Relaxed crystal structures

GeBN2Cl (Cmcm), relaxed in r2SCAN+rVV10:
{"group": "Cmcm", "cell": {"a": 7.769, "b": 12.666, "c": 7.256}, "sites": [["Ge", "8g", 0.1719, 0.2069, 0.25], ["B", "8f", 0, 0.2144, 0.6164], ["N", "8f", 0, 0.224, 0.0756], ["N", "8g", 0.1431, 0.7909, 0.25], ["Cl", "8g", 0.2419, 0.5462, 0.25]]}

GeBN2Cl (P21), relaxed in r2SCAN+rVV10:
{"group": "P2_1", "cell": {"a": 5.504, "b": 4.666, "c": 6.143, "beta": 106.75}, "sites": [["B", "2a", 0.1086, 0, -0.0121], ["N", "2a", 0.0944, 0.3131, -0.0107], ["N", "2a", 0.339, 0.8719, -0.036], ["Ge", "2a", 0.3396, 0.4959, 0.8938], ["Cl", "2a", 0.2644, 0.44, 0.5347]]}

GeBN2Cl (P1), relaxed in r2SCAN+rVV10:
{"group": "P1", "cell": {"a": 8.629, "b": 4.986, "c": 20.015, "alpha": 88.35, "beta": 93.06, "gamma": 90}, "sites": [["N", "1a", 0.729, 0.611, 0.18], ["N", "1a", 0.8726, 0.1676, 0.1851], ["N", "1a", 0.058, 0.6653, 0.2135], ["N", "1a", 0.229, 0.1668, 0.2223], ["N", "1a", 0.4015, 0.6715, 0.205], ["N", "1a", 0.5815, 0.1701, 0.1923], ["B", "1a", 0.726, 0.3175, 0.1849], ["Ge", "1a", 0.8996, 0.8163, 0.1616], ["Ge", "1a", 0.037, 0.3131, 0.2349], ["Ge", "1a", 0.2384, 0.8134, 0.2454], ["Ge", "1a", 0.3875, 0.327, 0.1771], ["Ge", "1a", 0.5911, 0.8164, 0.2224], ["Cl", "1a", 0.9441, 0.8028, 0.0587], ["Cl", "1a", 0.9826, 0.2457, 0.3366], ["Cl", "1a", 0.2662, 0.7386, 0.3504], ["Cl", "1a", 0.3264, 0.3264, 0.0724], ["Cl", "1a", 0.6605, 0.8088, 0.3265], ["N", "1a", 0.2327, 0.5145, 0.8195], ["N", "1a", 0.0891, 0.9579, 0.8142], ["N", "1a", 0.9038, 0.4602, 0.786], ["N", "1a", 0.7327, 0.9586, 0.7772], ["N", "1a", 0.5603, 0.4539, 0.7948], ["N", "1a", 0.3803, 0.9553, 0.8074], ["B", "1a", 0.2358, 0.8079, 0.8146], ["Ge", "1a", 0.0622, 0.3091, 0.8378], ["Ge", "1a", 0.9247, 0.8124, 0.7644], ["Ge", "1a", 0.7233, 0.3122, 0.7543], ["Ge", "1a", 0.5743, 0.7985, 0.8226], ["Ge", "1a", 0.3708, 0.309, 0.7773], ["Cl", "1a", 0.0177, 0.3219, 0.9408], ["Cl", "1a", -0.0213, 0.8791, 0.6626], ["Cl", "1a", 0.6947, 0.3881, 0.6495], ["Cl", "1a", 0.6359, 0.7996, 0.9272], ["Cl", "1a", 0.302, 0.315, 0.6731], ["B", "1a", 0.1345, 0.1719, 0.5022], ["B", "1a", 0.1346, 0.6717, 0.503], ["B", "1a", 0.6338, 0.1724, 0.4966], ["B", "1a", 0.6338, 0.6726, 0.497], ["B", "1a", 0.3846, 0.4219, 0.5015], ["B", "1a", 0.3846, 0.922, 0.502], ["B", "1a", 0.8841, 0.4224, 0.498], ["B", "1a", 0.884, 0.9224, 0.4978], ["N", "1a", 0.3013, 0.1719, 0.5026], ["N", "1a", 0.3016, 0.6716, 0.5044], ["N", "1a", 0.8005, 0.1726, 0.4958], ["N", "1a", 0.8005, 0.6725, 0.4965], ["N", "1a", 0.5505, 0.4225, 0.4973], ["N", "1a", 0.5507, 0.9223, 0.4985], ["N", "1a", 0.0511, 0.4219, 0.5019], ["N", "1a", 0.0511, 0.922, 0.5011]]}

GeBN2Cl (P3), relaxed in r2SCAN+rVV10:
{"group": "P3", "cell": {"a": 4.908, "c": 35.433}, "sites": [["B", "1b", "1/3", "2/3", 0], ["B", "3d", 0.8333, 0.6666, -0.0003], ["N", "1c", "2/3", "1/3", -0.0005], ["N", "3d", 0.1667, 0.3333, -0.0002], ["B", "1c", "2/3", "1/3", 0.1669], ["N", "3d", 0.963, 0.3333, 0.1669], ["Ge", "1a", 0, 0, 0.1499], ["Cl", "1a", 0, 0, 0.0897], ["Ge", "1b", "1/3", "2/3", 0.1839], ["Cl", "1b", "1/3", "2/3", 0.244], ["B", "1c", "2/3", "1/3", 0.3886], ["N", "3d", 0.963, 0.3333, 0.3886], ["Ge", "1a", 0, 0, 0.3716], ["Cl", "1a", 0, 0, 0.3114], ["Ge", "1b", "1/3", "2/3", 0.4056], ["Cl", "1b", "1/3", "2/3", 0.4657], ["B", "1c", "2/3", "1/3", 0.6104], ["N", "3d", 0.963, 0.3333, 0.6104], ["Ge", "1a", 0, 0, 0.5933], ["Cl", "1a", 0, 0, 0.5332], ["Ge", "1b", "1/3", "2/3", 0.6274], ["Cl", "1b", "1/3", "2/3", 0.6875], ["B", "1c", "2/3", "1/3", 0.8321], ["N", "3d", 0.963, 0.3333, 0.8321], ["Ge", "1a", 0, 0, 0.8151], ["Cl", "1a", 0, 0, 0.7549], ["Ge", "1b", "1/3", "2/3", 0.8491], ["Cl", "1b", "1/3", "2/3", 0.9093]]}

GeNCl (Pca21), no spin, relaxed in r2SCAN+rVV10:
{"group": "Pca2_1", "cell": {"a": 5.724, "b": 7.997, "c": 5.108}, "sites": [["Ge", "4a", 0.0927, 0.091, 0.285], ["N", "4a", 0.1235, 0.048, 0.6336], ["Cl", "4a", 0.0001, 0.3435, 0.2063]]}

GeBN2Cl (P1), relaxed in r2SCAN+rVV10:
{"group": "P1", "cell": {"a": 13.058, "b": 4.988, "c": 19.986, "alpha": 87.18, "beta": 87.97, "gamma": 78.99}, "sites": [["B", "1a", 0.1111, 0.0244, 0], ["B", "1a", 0.1111, 0.5242, -0.0001], ["B", "1a", 0.278, 0.193, -0.011], ["B", "1a", 0.278, 0.693, -0.0108], ["B", "1a", 0.4452, 0.3601, -0.0142], ["B", "1a", 0.4451, 0.86, -0.0138], ["B", "1a", 0.6117, 0.0253, -0.0067], ["B", "1a", 0.6118, 0.5254, -0.007], ["B", "1a", 0.7776, 0.1901, 0.0044], ["B", "1a", 0.7775, 0.6902, 0.0052], ["B", "1a", 0.9442, 0.3557, 0.0096], ["B", "1a", 0.9441, 0.856, 0.009], ["N", "1a", 0.2224, 0.9702, -0.0081], ["N", "1a", 0.2224, 0.4702, -0.0082], ["N", "1a", 0.3896, 0.138, -0.015], ["N", "1a", 0.3896, 0.6379, -0.0144], ["N", "1a", 0.5567, 0.3037, -0.011], ["N", "1a", 0.5565, 0.8036, -0.0102], ["N", "1a", 0.7223, 0.9684, 0.0014], ["N", "1a", 0.7225, 0.4686, 0.0007], ["N", "1a", 0.8887, 0.1336, 0.0098], ["N", "1a", 0.8885, 0.6332, 0.0116], ["N", "1a", 0.0558, 0.301, 0.0049], ["N", "1a", 0.0557, 0.8013, 0.0035], ["Ge", "1a", -0.0676, 0.2869, 0.327], ["Ge", "1a", 0.2679, 0.6209, 0.3196], ["Ge", "1a", 0.5963, 0.957, 0.3202], ["Cl", "1a", -0.0719, 0.2674, 0.4341], ["Cl", "1a", 0.2727, 0.6013, 0.4263], ["Cl", "1a", 0.581, 0.9453, 0.4267], ["Ge", "1a", 0.0447, 0.7435, 0.2678], ["Ge", "1a", 0.3785, 1.0762, 0.2592], ["Ge", "1a", 0.7147, 0.4091, 0.2659], ["Cl", "1a", 0.0462, 0.77, 0.1609], ["Cl", "1a", 0.3798, 1.0938, 0.1521], ["Cl", "1a", 0.7262, 0.4298, 0.1591], ["B", "1a", 0.1558, 1.1816, 0.2941], ["B", "1a", 0.4895, 0.5154, 0.2884], ["B", "1a", 0.822, 0.8481, 0.2973], ["N", "1a", 0.1558, 0.4759, 0.2945], ["N", "1a", 0.4891, 0.8101, 0.2877], ["N", "1a", 0.8225, 1.1423, 0.2976], ["N", "1a", 0.0572, 1.0823, 0.2971], ["N", "1a", 0.391, 0.4165, 0.2874], ["N", "1a", 0.7236, 0.7498, 0.2956], ["N", "1a", 0.2543, 0.9846, 0.2907], ["N", "1a", 0.5878, 0.3183, 0.2908], ["N", "1a", 0.9206, 0.6502, 0.2983], ["N", "1a", -0.0844, 0.1478, 0.7319], ["N", "1a", 0.0345, 0.5964, 0.7203], ["N", "1a", 0.1333, 1.0571, 0.6709], ["N", "1a", 0.2513, 0.4986, 0.6667], ["N", "1a", 0.3587, 0.9352, 0.7066], ["N", "1a", 0.4747, 0.3772, 0.7066], ["N", "1a", 0.5853, 0.8315, 0.6667], ["N", "1a", 0.7031, 0.2723, 0.6705], ["N", "1a", 0.7979, 0.7146, 0.7199], ["Ge", "1a", -0.0854, 0.7947, 0.755], ["Ge", "1a", 0.0465, 0.2326, 0.7358], ["Ge", "1a", 0.1212, 0.7093, 0.656], ["Ge", "1a", 0.2627, 1.1393, 0.651], ["Ge", "1a", 0.3458, 0.5835, 0.7241], ["Ge", "1a", 0.4862, 1.0134, 0.7241], ["Ge", "1a", 0.5752, 0.4831, 0.6509], ["Ge", "1a", 0.7162, 0.9118, 0.6557], ["Ge", "1a", 0.7844, 0.3637, 0.7355], ["Cl", "1a", -0.0903, 0.6774, 0.8584], ["Cl", "1a", 0.1079, 1.0924, 0.8316], ["Cl", "1a", 0.0694, 0.6632, 0.5584], ["Cl", "1a", 0.3029, 1.047, 0.5497], ["Cl", "1a", 0.3048, 0.4947, 0.8254], ["Cl", "1a", 0.5189, 0.8885, 0.8255], ["Cl", "1a", 0.5429, 0.4269, 0.5497], ["Cl", "1a", 0.7757, 0.8098, 0.558], ["Cl", "1a", 0.7147, 0.2887, 0.8311]]}

GeBN2Cl (P1), relaxed in r2SCAN+rVV10:
{"group": "P1", "cell": {"a": 13.017, "b": 4.994, "c": 20.67, "alpha": 90.48, "beta": 78.43, "gamma": 78.97}, "sites": [["B", "1a", 0.1111, 0.0244, 0], ["B", "1a", 0.111, 0.5245, 0.0004], ["B", "1a", 0.2767, 0.1918, 0.0045], ["B", "1a", 0.2766, 0.6919, 0.0047], ["B", "1a", 0.4395, 0.3608, 0.0155], ["B", "1a", 0.4395, 0.8607, 0.0154], ["B", "1a", 0.6035, 0.029, 0.0235], ["B", "1a", 0.6038, 0.5288, 0.0225], ["B", "1a", 0.7717, 0.1948, 0.0204], ["B", "1a", 0.7718, 0.6948, 0.0201], ["B", "1a", 0.9416, 0.3594, 0.0088], ["B", "1a", 0.9418, 0.8593, 0.0082], ["N", "1a", 0.2226, 0.9687, 0.001], ["N", "1a", 0.2223, 0.4689, 0.0018], ["N", "1a", 0.3855, 0.1376, 0.0117], ["N", "1a", 0.3855, 0.6376, 0.0117], ["N", "1a", 0.5487, 0.3063, 0.0218], ["N", "1a", 0.5487, 0.8063, 0.0216], ["N", "1a", 0.7151, 0.9732, 0.0243], ["N", "1a", 0.7157, 0.4728, 0.0222], ["N", "1a", 0.8852, 0.1376, 0.0133], ["N", "1a", 0.8853, 0.6377, 0.0126], ["N", "1a", 0.0554, 0.3023, 0.0009], ["N", "1a", 0.0555, 0.8022, 0.0006], ["B", "1a", 0.088, 0.6697, 0.3086], ["N", "1a", 0.002, 0.8611, 0.2865], ["N", "1a", 0.0882, 0.3778, 0.3083], ["N", "1a", 0.1738, 0.7766, 0.331], ["N", "1a", 0.3001, 0.2045, 0.339], ["N", "1a", 0.4181, 0.6474, 0.2941], ["N", "1a", 0.5385, 0.0865, 0.2917], ["N", "1a", 0.6372, 0.5381, 0.3298], ["N", "1a", 0.7583, -0.0216, 0.325], ["N", "1a", 0.8755, 0.4143, 0.2785], ["Ge", "1a", 0.164, 0.1375, 0.3557], ["Ge", "1a", 0.2995, 0.5657, 0.3489], ["Ge", "1a", 0.4122, 1.0063, 0.2791], ["Ge", "1a", 0.5534, 0.435, 0.2761], ["Ge", "1a", 0.6229, 0.9026, 0.345], ["Ge", "1a", 0.765, 0.332, 0.34], ["Ge", "1a", 0.8759, 0.7747, 0.2693], ["Ge", "1a", 1.0116, 0.2102, 0.2614], ["Cl", "1a", 0.0918, 0.2382, 0.457], ["Cl", "1a", 0.3082, 0.6636, 0.448], ["Cl", "1a", 0.3933, 1.1041, 0.1813], ["Cl", "1a", 0.6244, 0.4874, 0.1763], ["Cl", "1a", 0.5552, 1.0323, 0.4453], ["Cl", "1a", 0.7889, 0.4156, 0.4365], ["Cl", "1a", 0.8662, 0.8749, 0.1703], ["Cl", "1a", 1.0833, 0.226, 0.1598], ["N", "1a", 0.5397, 0.1142, 0.6932], ["N", "1a", 0.6743, 0.5487, 0.6957], ["N", "1a", 0.7581, 0.069, 0.7188], ["N", "1a", 0.8499, 0.4643, 0.737], ["N", "1a", 0.9759, -0.106, 0.7436], ["N", "1a", 1.0967, 0.3372, 0.6998], ["N", "1a", 0.215, 0.7793, 0.6934], ["N", "1a", 0.3364, 0.2203, 0.7139], ["N", "1a", 0.4356, 0.7299, 0.713], ["B", "1a", 0.4378, 1.0214, 0.707], ["B", "1a", 0.7615, 0.359, 0.7169], ["Ge", "1a", 0.5512, 0.4675, 0.6736], ["Ge", "1a", 0.6772, 0.905, 0.6745], ["Ge", "1a", 0.8403, 0.8247, 0.7622], ["Ge", "1a", -0.0229, 0.2538, 0.7536], ["Ge", "1a", 0.0879, 0.6956, 0.6835], ["Ge", "1a", 0.2317, 0.1243, 0.6744], ["Ge", "1a", 0.3134, 0.5885, 0.7369], ["Cl", "1a", 0.5546, 0.5221, 0.5706], ["Cl", "1a", 0.7487, 0.9238, 0.5724], ["Cl", "1a", 0.7727, 0.9119, 0.8648], ["Cl", "1a", -0.0117, 0.3458, 0.8526], ["Cl", "1a", 0.0623, 0.7895, 0.587], ["Cl", "1a", 0.2851, 1.1726, 0.5716], ["Cl", "1a", 0.2559, 0.6467, 0.841]]}

GeBN2Cl (Pca21), relaxed in r2SCAN+rVV10:
{"group": "Pca2_1", "cell": {"a": 10.325, "b": 6.103, "c": 4.706}, "sites": [["B", "4a", 0.0554, 0.0476, 0], ["N", "4a", 0.0439, 0.0409, 0.311], ["N", "4a", 0.1687, 0.1457, 0.8712], ["Ge", "4a", 0.1662, 0.2024, 0.496], ["Cl", "4a", 0.1279, 0.5416, 0.4077]]}

GeBN2Cl (P21), relaxed in r2SCAN+rVV10:
{"group": "P2_1", "cell": {"a": 10.769, "b": 4.572, "c": 8.088, "beta": 120.63}, "sites": [["B", "2a", 0.0435, -0.005, -0.0262], ["B", "2a", 0.1349, 0.5, -0.0766], ["N", "2a", 0.0431, 0.3235, -0.032], ["N", "2a", 0.1269, 0.8177, -0.0828], ["N", "2a", 0.2443, 0.3747, 0.8892], ["N", "2a", 0.4215, 0.8766, -0.0236], ["Ge", "2a", 0.2337, 0.9927, 0.8289], ["Ge", "2a", 0.43, 0.5006, 0.0514], ["Cl", "2a", 0.1496, 0.9287, 0.5283], ["Cl", "2a", 0.4707, 0.4687, 0.337]]}

GeBN2Cl (P3), relaxed in r2SCAN+rVV10:
{"group": "P3", "cell": {"a": 5.115, "c": 41.404}, "sites": [["B", "1b", "1/3", "2/3", 0], ["B", "3d", 0.8334, 0.6668, 0], ["N", "1c", "2/3", "1/3", 0.0001], ["N", "3d", 0.1667, 0.3333, -0.0001], ["N", "1b", "1/3", "2/3", 0.0789], ["N", "3d", 0.8333, 0.6667, 0.0789], ["B", "1c", "2/3", "1/3", 0.0789], ["B", "3d", 0.1667, 0.3333, 0.0789], ["B", "1b", "1/3", "2/3", 0.1579], ["B", "3d", 0.8333, 0.6666, 0.1578], ["N", "1c", "2/3", "1/3", 0.158], ["N", "3d", 0.1667, 0.3333, 0.1579], ["N", "3d", 0.3357, 0, 0.3004], ["Ge", "1a", 0, 0, 0.2856], ["Cl", "1a", 0, 0, 0.2344], ["Ge", "1b", "1/3", "2/3", 0.3154], ["Cl", "1b", "1/3", "2/3", 0.3666], ["Ge", "1c", "2/3", "1/3", 0.3154], ["Cl", "1c", "2/3", "1/3", 0.3666], ["N", "3d", 0.3357, 0, 0.4855], ["Ge", "1a", 0, 0, 0.4707], ["Cl", "1a", 0, 0, 0.4195], ["Ge", "1b", "1/3", "2/3", 0.5005], ["Cl", "1b", "1/3", "2/3", 0.5517], ["Ge", "1c", "2/3", "1/3", 0.5005], ["Cl", "1c", "2/3", "1/3", 0.5517], ["N", "3d", 0.3357, 0, 0.6706], ["Ge", "1a", 0, 0, 0.6558], ["Cl", "1a", 0, 0, 0.6047], ["Ge", "1b", "1/3", "2/3", 0.6856], ["Cl", "1b", "1/3", "2/3", 0.7369], ["Ge", "1c", "2/3", "1/3", 0.6856], ["Cl", "1c", "2/3", "1/3", 0.7369], ["N", "3d", 0.3359, 0.0003, 0.8556], ["Ge", "1a", 0, 0, 0.8409], ["Cl", "1a", 0, 0, 0.7897], ["Ge", "1b", "1/3", "2/3", 0.8706], ["Cl", "1b", "1/3", "2/3", 0.9218], ["Ge", "1c", "2/3", "1/3", 0.8708], ["Cl", "1c", "2/3", "1/3", 0.9221]]}

Ge2BN3Cl2 (P321), no spin, relaxed in r2SCAN+rVV10:
{"group": "P321", "cell": {"a": 4.861, "c": 7.926}, "sites": [["B", "1a", 0, 0, 0], ["N", "3e", 0.2973, 0, 0], ["Ge", "2d", "1/3", "2/3", 0.0788], ["Cl", "2d", "1/3", "2/3", 0.3474]]}
